Relaxed structures from a DFT study of an adlayer of NH2 on Mo(321)

They can include metastable forms and reference structures, such as a clean host or a free molecule. Learned potentials proposed many of the starting structures, and made any amorphous part.

A slab (H16Mo66N8), relaxed in rev-vdW-DF2 with the first 30 atoms held:
90
Lattice="9.9571 0 0 -1.9914 11.1768 0 0 0 25" pbc="T T F"
Mo 0 0 6
Mo 7.966 1.863 6
Mo 5.974 3.726 6
Mo 3.983 5.588 6
Mo 1.991 7.451 6
Mo 0 9.314 6
Mo 2.987 0.532 6.841
Mo 0.996 2.395 6.841
Mo 8.961 4.258 6.841
Mo 6.97 6.121 6.841
Mo 4.978 7.983 6.841
Mo 2.987 9.846 6.841
Mo 5.974 1.065 7.683
Mo 3.983 2.927 7.683
Mo 1.991 4.79 7.683
Mo 0 6.653 7.683
Mo 7.966 8.516 7.683
Mo 5.974 10.379 7.683
Mo 8.961 1.597 8.525
Mo 6.97 3.46 8.525
Mo 4.978 5.322 8.525
Mo 2.987 7.185 8.525
Mo 0.996 9.048 8.525
Mo -0.996 10.911 8.525
Mo 3.983 0.266 9.366
Mo 1.991 2.129 9.366
Mo 0 3.992 9.366
Mo 7.966 5.854 9.366
Mo 5.974 7.717 9.366
Mo 3.983 9.58 9.366
Mo 6.989 0.81 10.211
Mo 4.995 2.676 10.204
Mo 3.009 4.543 10.207
Mo 1.008 6.394 10.22
Mo -0.974 8.259 10.21
Mo 6.982 10.124 10.216
Mo 0.034 1.329 11.077
Mo 8.013 3.188 11.061
Mo 6.015 5.061 11.076
Mo 4.026 6.916 11.063
Mo 2.028 8.777 11.085
Mo 0.034 10.631 11.06
Mo 2.996 1.854 11.812
Mo 4.974 0.005 11.883
Mo 1.012 3.72 11.903
Mo -0.99 5.595 11.876
Mo 6.969 7.46 11.885
Mo 4.98 9.327 11.874
Mo 7.923 0.48 12.743
Mo 5.973 2.386 12.718
Mo 3.957 4.215 12.717
Mo 1.992 6.109 12.734
Mo -0.043 7.924 12.749
Mo 7.966 9.831 12.718
Mo 1.024 1.056 13.525
Mo 6.991 4.781 13.515
Mo 3.004 8.507 13.517
Mo 8.98 3.028 13.569
Mo 5.021 6.764 13.568
Mo 1.033 10.481 13.558
Mo 2.101 3.423 14.244
Mo 4.029 1.617 14.304
Mo 8.064 7.236 14.346
Mo 0.026 5.294 14.386
Mo 5.98 9.044 14.383
Mo 4.053 10.979 14.351
N 5.649 5.361 15.146
N 1.658 9.096 15.148
N 9.631 1.653 15.153
H 8.996 0.899 15.441
H 4.989 4.625 15.428
H 1.007 8.357 15.435
N 1.551 4.708 15.848
N 7.598 8.761 15.782
H -1.669 9.524 15.773
N 5.422 1.263 15.87
H 6.105 2.018 16.005
H 0.063 2.087 15.997
H 2.241 5.451 16.016
H 5.995 5.833 15.989
N -1.054 6.144 16.023
H 1.995 9.581 15.988
N 4.868 9.856 16.019
H 8.296 5.456 16.481
H 4.245 9.166 16.453
H 5.113 0.934 16.791
H 1.211 4.384 16.759
H -0.582 6.682 16.757
H 7.368 8.54 16.758
H 5.328 10.383 16.768

A slab (H16Mo66N8), relaxed in rev-vdW-DF2 with the first 30 atoms held:
90
Lattice="9.9571 0 0 -1.9914 11.1768 0 0 0 25" pbc="T T F"
Mo 0 0 6
Mo 7.966 1.863 6
Mo 5.974 3.726 6
Mo 3.983 5.588 6
Mo 1.991 7.451 6
Mo 0 9.314 6
Mo 2.987 0.532 6.841
Mo 0.996 2.395 6.841
Mo 8.961 4.258 6.841
Mo 6.97 6.121 6.841
Mo 4.978 7.983 6.841
Mo 2.987 9.846 6.841
Mo 5.974 1.065 7.683
Mo 3.983 2.927 7.683
Mo 1.991 4.79 7.683
Mo 0 6.653 7.683
Mo 7.966 8.516 7.683
Mo 5.974 10.379 7.683
Mo 8.961 1.597 8.525
Mo 6.97 3.46 8.525
Mo 4.978 5.322 8.525
Mo 2.987 7.185 8.525
Mo 0.996 9.048 8.525
Mo -0.996 10.911 8.525
Mo 3.983 0.266 9.366
Mo 1.991 2.129 9.366
Mo 0 3.992 9.366
Mo 7.966 5.854 9.366
Mo 5.974 7.717 9.366
Mo 3.983 9.58 9.366
Mo 6.981 0.812 10.214
Mo 5.003 2.682 10.207
Mo 3.005 4.541 10.211
Mo 1.018 6.393 10.211
Mo -0.983 8.258 10.216
Mo 6.988 10.122 10.209
Mo 0.037 1.319 11.06
Mo 8.011 3.197 11.081
Mo 6.017 5.053 11.064
Mo 4.026 6.918 11.085
Mo 2.033 8.775 11.062
Mo 0.033 10.637 11.066
Mo 2.994 1.857 11.835
Mo 4.978 0.014 11.867
Mo 1.021 3.716 11.892
Mo -0.991 5.593 11.891
Mo 6.974 7.46 11.87
Mo 4.975 9.324 11.889
Mo 7.961 0.523 12.716
Mo 5.95 2.354 12.722
Mo 3.989 4.234 12.749
Mo 1.955 6.093 12.739
Mo 0.003 7.966 12.718
Mo 7.919 9.79 12.744
Mo 8.968 2.901 13.525
Mo 5 6.651 13.519
Mo 1.011 10.363 13.512
Mo 1.021 1.141 13.553
Mo 7.022 4.901 13.562
Mo 3.025 8.631 13.568
Mo 4.031 1.648 14.274
Mo 2.051 3.385 14.28
Mo 0.119 5.367 14.336
Mo 6.061 9.112 14.342
Mo 7.999 7.17 14.383
Mo 3.98 10.936 14.386
N -0.349 10.918 15.137
N 7.658 3.514 15.159
N 3.674 7.256 15.157
H 3.039 6.505 15.447
H -0.993 10.169 15.418
H 6.982 2.799 15.451
H 8.264 0.21 15.791
N -0.356 6.862 15.792
H 0.334 7.623 15.802
N 5.584 10.623 15.787
H 1.961 0.239 15.976
N 4.896 0.74 16.017
H 8.014 3.987 15.996
N 1.165 4.306 15.973
H 4.028 7.73 15.996
N 6.879 7.993 16.015
H 0.596 3.664 16.535
H 6.266 7.295 16.451
H 4.31 0.102 16.564
H 1.688 4.903 16.621
H 5.423 1.321 16.678
H -0.594 6.624 16.762
H 7.338 8.521 16.765
H 5.342 10.394 16.758

A slab (H20Mo66N10), relaxed in rev-vdW-DF2 with the first 30 atoms held:
96
Lattice="9.9571 0 0 -1.9914 11.1768 0 0 0 25" pbc="T T F"
Mo 0 0 6
Mo 7.966 1.863 6
Mo 5.974 3.726 6
Mo 3.983 5.588 6
Mo 1.991 7.451 6
Mo 0 9.314 6
Mo 2.987 0.532 6.841
Mo 0.996 2.395 6.841
Mo 8.961 4.258 6.841
Mo 6.97 6.121 6.841
Mo 4.978 7.983 6.841
Mo 2.987 9.846 6.841
Mo 5.974 1.065 7.683
Mo 3.983 2.927 7.683
Mo 1.991 4.79 7.683
Mo 0 6.653 7.683
Mo 7.966 8.516 7.683
Mo 5.974 10.379 7.683
Mo 8.961 1.597 8.525
Mo 6.97 3.46 8.525
Mo 4.978 5.322 8.525
Mo 2.987 7.185 8.525
Mo 0.996 9.048 8.525
Mo -0.996 10.911 8.525
Mo 3.983 0.266 9.366
Mo 1.991 2.129 9.366
Mo 0 3.992 9.366
Mo 7.966 5.854 9.366
Mo 5.974 7.717 9.366
Mo 3.983 9.58 9.366
Mo 6.986 0.816 10.223
Mo 4.995 2.675 10.21
Mo 3 4.54 10.212
Mo 1.014 6.393 10.206
Mo -0.98 8.264 10.215
Mo 6.994 10.133 10.21
Mo 6.015 5.054 11.046
Mo 2.033 8.774 11.047
Mo 0.037 1.334 11.101
Mo 8.002 3.201 11.078
Mo 4.023 6.922 11.064
Mo 0.033 10.656 11.077
Mo 4.979 0.009 11.85
Mo 3.002 1.872 11.869
Mo 0.998 3.712 11.884
Mo -0.996 5.587 11.872
Mo 6.979 7.466 11.858
Mo 4.984 9.326 11.882
Mo 7.931 0.502 12.713
Mo 5.947 2.353 12.728
Mo 3.997 4.251 12.708
Mo 1.953 6.066 12.72
Mo 0.005 7.965 12.7
Mo 7.921 9.798 12.755
Mo 6.999 4.914 13.546
Mo 4.994 6.662 13.496
Mo 3.031 8.606 13.548
Mo 1.037 10.337 13.488
Mo 1.071 1.103 13.641
Mo 8.967 2.951 13.638
Mo 4.069 1.665 14.31
Mo 0.108 5.374 14.348
Mo 2.062 3.474 14.357
Mo 7.995 7.172 14.367
Mo 6.061 9.081 14.365
Mo 3.963 10.872 14.389
N 3.649 7.218 15.143
N 9.628 1.608 15.187
N 7.512 3.62 15.174
N -0.201 10.816 15.163
H 9.111 0.748 15.388
H 6.89 2.849 15.45
H 3.001 6.468 15.411
H -0.888 10.103 15.439
H 4.451 3.995 15.644
N 3.741 3.254 15.71
H 0.366 7.679 15.727
N -0.337 6.929 15.759
N 5.339 10.343 15.949
H 2.106 0.141 16.001
N 4.796 0.539 15.998
H 7.881 4.061 16.024
N 1.035 4.358 16.029
H 3.988 7.675 15.997
N 6.878 7.918 16.018
H -0.008 1.996 16.081
H 5.858 11.144 16.327
H 6.253 7.218 16.432
H 2.201 10.996 16.411
H 0.394 3.784 16.589
H 3.53 3.078 16.699
H 1.548 4.949 16.693
H -0.562 6.729 16.741
H 5.253 1.046 16.763
H 7.324 8.437 16.782
H 4.936 9.869 16.766

A slab (H20Mo66N10), relaxed in rev-vdW-DF2 with the first 30 atoms held:
96
Lattice="9.9571 0 0 -1.9914 11.1768 0 0 0 25" pbc="T T F"
Mo 0 0 6
Mo 7.966 1.863 6
Mo 5.974 3.726 6
Mo 3.983 5.588 6
Mo 1.991 7.451 6
Mo 0 9.314 6
Mo 2.987 0.532 6.841
Mo 0.996 2.395 6.841
Mo 8.961 4.258 6.841
Mo 6.97 6.121 6.841
Mo 4.978 7.983 6.841
Mo 2.987 9.846 6.841
Mo 5.974 1.065 7.683
Mo 3.983 2.927 7.683
Mo 1.991 4.79 7.683
Mo 0 6.653 7.683
Mo 7.966 8.516 7.683
Mo 5.974 10.379 7.683
Mo 8.961 1.597 8.525
Mo 6.97 3.46 8.525
Mo 4.978 5.322 8.525
Mo 2.987 7.185 8.525
Mo 0.996 9.048 8.525
Mo -0.996 10.911 8.525
Mo 3.983 0.266 9.366
Mo 1.991 2.129 9.366
Mo 0 3.992 9.366
Mo 7.966 5.854 9.366
Mo 5.974 7.717 9.366
Mo 3.983 9.58 9.366
Mo 6.991 0.818 10.208
Mo 4.979 2.682 10.235
Mo 3.002 4.527 10.204
Mo 1.02 6.4 10.204
Mo -0.975 8.252 10.202
Mo 6.983 10.135 10.21
Mo 0.034 1.344 11.085
Mo 8.009 3.181 11.075
Mo 6.006 5.063 11.064
Mo 4.028 6.889 11.063
Mo 2.031 8.783 11.069
Mo 0.038 10.639 11.055
Mo 4.976 0.001 11.887
Mo 2.989 1.875 11.863
Mo 1.033 3.735 11.884
Mo 8.961 5.583 11.861
Mo 6.966 7.476 11.852
Mo 4.987 9.327 11.857
Mo 5.95 2.334 12.691
Mo 1.977 6.103 12.714
Mo -0.048 7.928 12.708
Mo 7.968 9.828 12.702
Mo 7.914 0.472 12.751
Mo 3.991 4.231 12.85
Mo 1.008 1.041 13.51
Mo 7.079 4.852 13.475
Mo 4.999 6.751 13.543
Mo 3 8.496 13.494
Mo 9.018 2.981 13.635
Mo 1.034 10.472 13.565
Mo 8.059 7.24 14.341
Mo 3.944 1.505 14.396
Mo 2.04 3.505 14.354
Mo 0.049 5.334 14.372
Mo 5.985 9.017 14.364
Mo 4.059 10.927 14.364
N 4.565 5.092 14.845
N 7.508 3.549 15.148
N 1.642 9.051 15.132
N -0.263 1.528 15.173
H 7.015 2.668 15.32
H 5.284 4.541 15.331
H 9.008 0.809 15.435
H 0.974 8.314 15.387
H 3.842 5.313 15.535
N 1.58 4.995 15.846
N 7.585 8.757 15.778
H -1.691 9.527 15.78
H 2.124 5.864 15.911
N 5.347 1.014 15.954
H 0.058 2.005 16.024
N 2.809 2.355 16.009
H 7.909 3.87 16.036
N -1.018 6.22 16.022
H 1.982 9.498 15.991
N 4.85 9.748 16.012
H 5.878 1.804 16.334
H 2.205 1.647 16.439
H 4.232 9.034 16.411
H 8.251 5.669 16.548
H -0.527 6.803 16.708
H 7.34 8.523 16.746
H 4.947 0.536 16.77
H 3.285 2.865 16.763
H 1.271 4.745 16.793
H 5.292 10.255 16.786

A slab (H20Mo66N10), relaxed in rev-vdW-DF2 with the first 30 atoms held:
96
Lattice="9.9571 0 0 -1.9914 11.1768 0 0 0 25" pbc="T T F"
Mo 0 0 6
Mo 7.966 1.863 6
Mo 5.974 3.726 6
Mo 3.983 5.588 6
Mo 1.991 7.451 6
Mo 0 9.314 6
Mo 2.987 0.532 6.841
Mo 0.996 2.395 6.841
Mo 8.961 4.258 6.841
Mo 6.97 6.121 6.841
Mo 4.978 7.983 6.841
Mo 2.987 9.846 6.841
Mo 5.974 1.065 7.683
Mo 3.983 2.927 7.683
Mo 1.991 4.79 7.683
Mo 0 6.653 7.683
Mo 7.966 8.516 7.683
Mo 5.974 10.379 7.683
Mo 8.961 1.597 8.525
Mo 6.97 3.46 8.525
Mo 4.978 5.322 8.525
Mo 2.987 7.185 8.525
Mo 0.996 9.048 8.525
Mo -0.996 10.911 8.525
Mo 3.983 0.266 9.366
Mo 1.991 2.129 9.366
Mo 0 3.992 9.366
Mo 7.966 5.854 9.366
Mo 5.974 7.717 9.366
Mo 3.983 9.58 9.366
Mo 6.993 0.811 10.213
Mo 4.989 2.678 10.22
Mo 3.004 4.535 10.204
Mo 1.014 6.405 10.202
Mo -0.98 8.255 10.204
Mo 6.985 10.126 10.225
Mo 6.006 5.063 11.05
Mo 4.023 6.9 11.031
Mo 0.03 1.342 11.086
Mo 8.007 3.185 11.086
Mo 2.033 8.789 11.071
Mo 0.032 10.631 11.055
Mo 2.984 1.876 11.847
Mo 4.978 0.019 11.87
Mo 1.018 3.738 11.874
Mo -0.991 5.579 11.863
Mo 6.957 7.47 11.873
Mo 4.992 9.31 11.904
Mo 5.949 2.357 12.693
Mo 2.015 6.108 12.704
Mo -0.041 7.926 12.705
Mo 7.953 9.839 12.731
Mo 7.922 0.477 12.768
Mo 3.99 4.223 12.771
Mo 1.026 1.038 13.499
Mo 7.033 4.862 13.52
Mo 5.013 6.657 13.546
Mo 2.983 8.544 13.48
Mo 9.02 2.986 13.643
Mo 1.041 10.477 13.554
Mo 2.078 3.536 14.318
Mo 8.109 7.224 14.336
Mo 3.952 1.566 14.378
Mo 0.094 5.34 14.359
Mo 5.93 8.961 14.44
Mo 4.081 10.961 14.381
N -0.218 1.551 15.173
N 7.548 3.58 15.164
N 1.671 9.09 15.152
H 9.069 0.823 15.442
H 6.975 2.759 15.371
H 1.02 8.343 15.419
N 5.152 7.246 15.614
N 1.734 5.098 15.741
H 2.481 5.8 15.692
N 7.655 8.755 15.746
H -1.643 9.542 15.74
N 5.294 1.034 15.944
H 0.105 2.041 16.016
N 2.809 2.409 15.993
H 7.92 3.937 16.049
N -0.935 6.226 16.028
H 2.013 9.546 16.005
N 5.102 10.086 16.037
H 5.771 6.663 16.19
H 4.301 7.436 16.158
H 5.836 1.807 16.348
H 2.208 1.705 16.433
H 8.369 5.667 16.587
H 5.697 10.727 16.572
H 4.871 0.552 16.747
H 3.297 2.927 16.733
H 1.515 4.905 16.725
H -0.422 6.821 16.689
H 7.439 8.507 16.72
H 4.544 9.562 16.723

A slab (H20Mo66N10), relaxed in rev-vdW-DF2 with the first 30 atoms held:
96
Lattice="9.9571 0 0 -1.9914 11.1768 0 0 0 25" pbc="T T F"
Mo 0 0 6
Mo 7.966 1.863 6
Mo 5.974 3.726 6
Mo 3.983 5.588 6
Mo 1.991 7.451 6
Mo 0 9.314 6
Mo 2.987 0.532 6.841
Mo 0.996 2.395 6.841
Mo 8.961 4.258 6.841
Mo 6.97 6.121 6.841
Mo 4.978 7.983 6.841
Mo 2.987 9.846 6.841
Mo 5.974 1.065 7.683
Mo 3.983 2.927 7.683
Mo 1.991 4.79 7.683
Mo 0 6.653 7.683
Mo 7.966 8.516 7.683
Mo 5.974 10.379 7.683
Mo 8.961 1.597 8.525
Mo 6.97 3.46 8.525
Mo 4.978 5.322 8.525
Mo 2.987 7.185 8.525
Mo 0.996 9.048 8.525
Mo -0.996 10.911 8.525
Mo 3.983 0.266 9.366
Mo 1.991 2.129 9.366
Mo 0 3.992 9.366
Mo 7.966 5.854 9.366
Mo 5.974 7.717 9.366
Mo 3.983 9.58 9.366
Mo 6.983 0.808 10.214
Mo 4.994 2.685 10.211
Mo 3.004 4.542 10.215
Mo 1.009 6.396 10.214
Mo -0.98 8.274 10.211
Mo 6.987 10.131 10.215
Mo 7.999 3.198 11.048
Mo 2.025 8.786 11.048
Mo 0.037 1.332 11.081
Mo 6.01 5.071 11.079
Mo 4.02 6.92 11.081
Mo 0.036 10.659 11.079
Mo 4.993 0.019 11.839
Mo -0.981 5.608 11.839
Mo 2.996 1.867 11.873
Mo 0.989 3.718 11.874
Mo 6.979 7.456 11.873
Mo 4.972 9.306 11.874
Mo 7.93 0.493 12.714
Mo 5.98 2.389 12.713
Mo 3.941 4.205 12.74
Mo 1.955 6.081 12.714
Mo 0.006 7.977 12.713
Mo 7.924 9.793 12.739
Mo 8.995 3.021 13.527
Mo 7.025 4.818 13.518
Mo 3.02 8.609 13.526
Mo 1.051 10.407 13.519
Mo 1.02 1.095 13.641
Mo 5.003 6.683 13.641
Mo 4.055 1.611 14.341
Mo 0.093 5.376 14.339
Mo 8.038 7.199 14.341
Mo 4.075 10.965 14.339
Mo 2.055 3.443 14.388
Mo 6.037 9.032 14.388
N 9.501 1.72 15.166
N 5.716 5.252 15.172
N 3.527 7.308 15.166
N -0.261 10.839 15.171
H 8.892 0.929 15.401
H 5.085 4.476 15.403
H 2.918 6.515 15.399
H -0.892 10.063 15.4
N 5.69 1.372 15.718
H 6.41 2.104 15.674
N -0.284 6.961 15.718
H 0.436 7.693 15.672
H -0.114 2.124 16.046
N 3.092 2.488 16.025
N 1.112 4.508 16.003
H 3.869 7.709 16.046
N 7.077 8.079 16.025
N 5.09 10.093 16.003
H 2.073 0.065 16.05
H 6.059 5.655 16.05
H 2.467 1.935 16.622
H 1.64 5.165 16.588
H 6.453 7.527 16.624
H 4.526 9.527 16.648
H 5.617 10.748 16.592
H 5.458 1.191 16.702
H 3.622 3.099 16.657
H 0.551 3.944 16.651
H -0.516 6.78 16.702
H 7.608 8.692 16.656

A slab (H24Mo66N12), relaxed in rev-vdW-DF2 with the first 30 atoms held:
102
Lattice="9.9571 0 0 -1.9914 11.1768 0 0 0 25" pbc="T T F"
Mo 0 0 6
Mo 7.966 1.863 6
Mo 5.974 3.726 6
Mo 3.983 5.588 6
Mo 1.991 7.451 6
Mo 0 9.314 6
Mo 2.987 0.532 6.841
Mo 0.996 2.395 6.841
Mo 8.961 4.258 6.841
Mo 6.97 6.121 6.841
Mo 4.978 7.983 6.841
Mo 2.987 9.846 6.841
Mo 5.974 1.065 7.683
Mo 3.983 2.927 7.683
Mo 1.991 4.79 7.683
Mo 0 6.653 7.683
Mo 7.966 8.516 7.683
Mo 5.974 10.379 7.683
Mo 8.961 1.597 8.525
Mo 6.97 3.46 8.525
Mo 4.978 5.322 8.525
Mo 2.987 7.185 8.525
Mo 0.996 9.048 8.525
Mo -0.996 10.911 8.525
Mo 3.983 0.266 9.366
Mo 1.991 2.129 9.366
Mo 0 3.992 9.366
Mo 7.966 5.854 9.366
Mo 5.974 7.717 9.366
Mo 3.983 9.58 9.366
Mo 6.984 0.812 10.215
Mo 4.98 2.684 10.208
Mo 2.996 4.529 10.21
Mo 1.015 6.395 10.199
Mo -0.978 8.257 10.197
Mo 6.986 10.139 10.227
Mo 5.998 5.077 11.041
Mo 4.024 6.89 11.035
Mo 0.027 1.358 11.09
Mo 8.003 3.19 11.066
Mo 2.031 8.795 11.066
Mo 0.027 10.641 11.086
Mo 4.995 0.015 11.836
Mo 2.983 1.854 11.877
Mo 1.019 3.716 11.91
Mo -0.997 5.593 11.855
Mo 6.96 7.492 11.869
Mo 4.999 9.301 11.887
Mo 7.931 0.496 12.749
Mo 5.973 2.36 12.691
Mo 4.025 4.215 12.749
Mo 1.956 6.103 12.712
Mo -0.047 7.936 12.711
Mo 7.943 9.855 12.7
Mo 3.024 8.508 13.449
Mo 7.061 4.933 13.472
Mo 0.96 1.048 13.633
Mo 8.985 3.007 13.644
Mo 4.961 6.621 13.612
Mo 1.114 10.412 13.645
Mo 4.02 1.525 14.339
Mo 8.105 7.286 14.349
Mo 4.089 10.966 14.345
Mo 2.148 3.541 14.369
Mo 0.105 5.349 14.38
Mo 5.904 8.959 14.444
N 3.922 4.817 14.87
N -0.346 10.832 15.139
N 9.619 1.693 15.226
N 7.52 3.719 15.168
N 1.861 8.98 15.189
H 3.478 5.635 15.303
H -0.774 9.911 15.264
H 6.898 2.944 15.399
H 8.976 0.94 15.495
H 4.632 4.434 15.51
H 1.18 8.261 15.456
N 4.999 7.387 15.629
N 5.42 1.116 15.896
N 7.461 8.624 15.889
N 2.916 2.333 15.988
H 7.901 4.088 16.046
N 1.259 4.601 15.996
N -0.854 6.381 15.999
H 2.182 9.467 16.035
N 5.112 10.144 16.019
H 1.921 0.002 16.065
H 0.024 2.127 16.084
H 4.115 7.628 16.096
H 7.91 9.489 16.2
H 6.103 1.787 16.261
H 5.565 6.825 16.282
H 2.231 1.768 16.499
H 1.795 5.315 16.505
H 5.708 10.804 16.53
H 8.537 5.817 16.646
H -0.322 7.028 16.592
H 4.994 0.689 16.727
H 3.434 2.868 16.697
H 0.739 4.079 16.71
H 7.123 8.163 16.745
H 4.562 9.643 16.728

A slab (H24Mo66N12), relaxed in rev-vdW-DF2 with the first 30 atoms held:
102
Lattice="9.9571 0 0 -1.9914 11.1768 0 0 0 25" pbc="T T F"
Mo 0 0 6
Mo 7.966 1.863 6
Mo 5.974 3.726 6
Mo 3.983 5.588 6
Mo 1.991 7.451 6
Mo 0 9.314 6
Mo 2.987 0.532 6.841
Mo 0.996 2.395 6.841
Mo 8.961 4.258 6.841
Mo 6.97 6.121 6.841
Mo 4.978 7.983 6.841
Mo 2.987 9.846 6.841
Mo 5.974 1.065 7.683
Mo 3.983 2.927 7.683
Mo 1.991 4.79 7.683
Mo 0 6.653 7.683
Mo 7.966 8.516 7.683
Mo 5.974 10.379 7.683
Mo 8.961 1.597 8.525
Mo 6.97 3.46 8.525
Mo 4.978 5.322 8.525
Mo 2.987 7.185 8.525
Mo 0.996 9.048 8.525
Mo -0.996 10.911 8.525
Mo 3.983 0.266 9.366
Mo 1.991 2.129 9.366
Mo 0 3.992 9.366
Mo 7.966 5.854 9.366
Mo 5.974 7.717 9.366
Mo 3.983 9.58 9.366
Mo 6.984 0.826 10.214
Mo 4.994 2.683 10.208
Mo 3.001 4.552 10.215
Mo 1.011 6.409 10.208
Mo -0.982 8.277 10.215
Mo 6.986 10.134 10.208
Mo 0.037 1.341 11.071
Mo 7.999 3.216 11.073
Mo 6.011 5.066 11.071
Mo 4.016 6.942 11.073
Mo 2.028 8.791 11.071
Mo 0.033 10.667 11.074
Mo 4.984 0.007 11.854
Mo 3.009 1.872 11.857
Mo 1.002 3.732 11.854
Mo -0.974 5.597 11.857
Mo 6.975 7.458 11.854
Mo 5 9.323 11.857
Mo 7.947 0.508 12.701
Mo 5.941 2.356 12.74
Mo 3.965 4.234 12.702
Mo 1.958 6.081 12.74
Mo -0.02 7.959 12.702
Mo 7.932 9.808 12.739
Mo 1.063 1.133 13.609
Mo 8.986 2.954 13.587
Mo 7.037 4.859 13.609
Mo 5.003 6.68 13.588
Mo 3.054 8.584 13.61
Mo 1.019 10.405 13.586
Mo 4.092 1.648 14.344
Mo 0.109 5.372 14.344
Mo 6.084 9.101 14.344
Mo 2.052 3.451 14.355
Mo 8.025 7.178 14.355
Mo 4.041 10.902 14.355
N 9.586 1.585 15.115
N 5.605 5.314 15.116
N 1.612 9.028 15.11
N 7.686 3.55 15.179
N 3.706 7.28 15.181
N -0.277 11.004 15.18
H 9.08 0.712 15.274
H 5.1 4.44 15.277
H 1.106 8.154 15.263
H 7.053 2.792 15.463
H 3.073 6.523 15.468
H -0.911 10.247 15.466
N 3.421 2.929 15.924
N -0.567 6.649 15.926
N 5.409 10.381 15.925
H 2.063 0.293 16.027
N 4.97 0.597 16.001
H -0.096 1.964 16.029
H 8.033 4.015 16.027
N 0.995 4.328 16.001
H 5.881 5.695 16.029
H 4.055 7.747 16.028
N 6.972 8.059 16
H 1.883 9.404 16.027
H 3.956 3.714 16.312
H -0.03 7.429 16.32
H 5.945 11.164 16.314
H 0.37 3.731 16.557
H 6.348 7.464 16.559
H 2.352 11.174 16.551
H 5.472 1.179 16.68
H 2.993 2.47 16.738
H 1.5 4.914 16.676
H -0.998 6.186 16.736
H 7.478 8.646 16.673
H 4.98 9.92 16.737

A slab (H24Mo66N12), relaxed in rev-vdW-DF2 with the first 30 atoms held:
102
Lattice="9.9571 0 0 -1.9914 11.1768 0 0 0 25" pbc="T T F"
Mo 0 0 6
Mo 7.966 1.863 6
Mo 5.974 3.726 6
Mo 3.983 5.588 6
Mo 1.991 7.451 6
Mo 0 9.314 6
Mo 2.987 0.532 6.841
Mo 0.996 2.395 6.841
Mo 8.961 4.258 6.841
Mo 6.97 6.121 6.841
Mo 4.978 7.983 6.841
Mo 2.987 9.846 6.841
Mo 5.974 1.065 7.683
Mo 3.983 2.927 7.683
Mo 1.991 4.79 7.683
Mo 0 6.653 7.683
Mo 7.966 8.516 7.683
Mo 5.974 10.379 7.683
Mo 8.961 1.597 8.525
Mo 6.97 3.46 8.525
Mo 4.978 5.322 8.525
Mo 2.987 7.185 8.525
Mo 0.996 9.048 8.525
Mo -0.996 10.911 8.525
Mo 3.983 0.266 9.366
Mo 1.991 2.129 9.366
Mo 0 3.992 9.366
Mo 7.966 5.854 9.366
Mo 5.974 7.717 9.366
Mo 3.983 9.58 9.366
Mo 6.988 0.813 10.228
Mo 4.997 2.681 10.213
Mo 2.998 4.548 10.202
Mo 1.008 6.398 10.206
Mo -0.983 8.273 10.211
Mo 6.987 10.126 10.196
Mo 2.042 8.773 11.05
Mo 0.028 1.323 11.081
Mo 7.99 3.212 11.076
Mo 6.002 5.067 11.078
Mo 4.013 6.938 11.076
Mo 0.043 10.662 11.063
Mo 2.998 1.893 11.843
Mo 5 0.011 11.873
Mo 0.984 3.716 11.856
Mo -0.99 5.593 11.85
Mo 6.984 7.452 11.852
Mo 4.971 9.32 11.91
Mo 7.958 0.522 12.706
Mo 5.95 2.359 12.743
Mo 3.947 4.214 12.707
Mo 1.953 6.081 12.705
Mo 0.012 7.983 12.674
Mo 7.929 9.795 12.733
Mo 1.038 10.422 13.448
Mo 1.097 1.095 13.613
Mo 8.994 2.917 13.592
Mo 7.013 4.839 13.623
Mo 5.004 6.695 13.621
Mo 2.974 8.555 13.649
Mo 0.075 5.403 14.288
Mo 8.039 7.208 14.326
Mo 4.067 1.684 14.364
Mo 2.011 3.477 14.363
Mo 6.093 9.066 14.377
Mo 3.963 10.875 14.437
N 3.382 6.959 15.011
N 9.636 1.555 15.136
H 2.839 6.082 15.076
N 7.743 3.573 15.193
N 5.644 5.372 15.175
N -0.159 10.858 15.183
H 9.12 0.689 15.307
H 5.047 4.568 15.389
H -0.84 10.136 15.447
H 7.15 2.803 15.516
H 0.535 7.748 15.541
N -0.213 7.051 15.641
N 2.734 9.521 15.594
H 1.827 9.882 15.913
N 5.43 10.345 15.938
H 2.098 0.206 16.027
N 5.318 1.034 15.96
H -0.058 1.954 16.045
N 3.274 2.868 15.963
H 8.1 4.079 16.012
N 0.913 4.41 15.993
H 3.621 7.234 15.975
N 7.043 8.013 16.037
H 6.015 5.736 16.059
H 5.964 11.123 16.335
H 5.946 1.739 16.359
H 3.869 3.561 16.431
H 3.133 8.984 16.382
H 0.334 3.772 16.55
H -0.406 6.908 16.64
H 6.379 7.464 16.594
H 2.792 2.372 16.725
H 1.404 5.01 16.668
H 7.555 8.606 16.701
H 5.019 9.86 16.749
H 4.84 0.595 16.757
